Relaxed structures from a DFT study of Mo3Al8 (C2/m)

They can include metastable forms and reference structures, such as a clean host or a free molecule. Learned potentials proposed many of the starting structures, and made any amorphous part.

A crystal (Mo3Al8), relaxed in rev-vdW-DF2:
{"group": "C2/m", "cell": {"a": 9.211, "b": 3.643, "c": 10.058, "beta": 100.7}, "sites": [["Al", "4i", 0.0397, 0.5, 0.8209], ["Al", "4i", 0.1316, 0.5, 0.4584], ["Al", "4i", 0.1865, 0, 0.278], ["Al", "4i", 0.2277, 0.5, 0.0901], ["Mo", "2a", 0, 0, 0], ["Mo", "4i", 0.0945, 0, 0.6595]]}
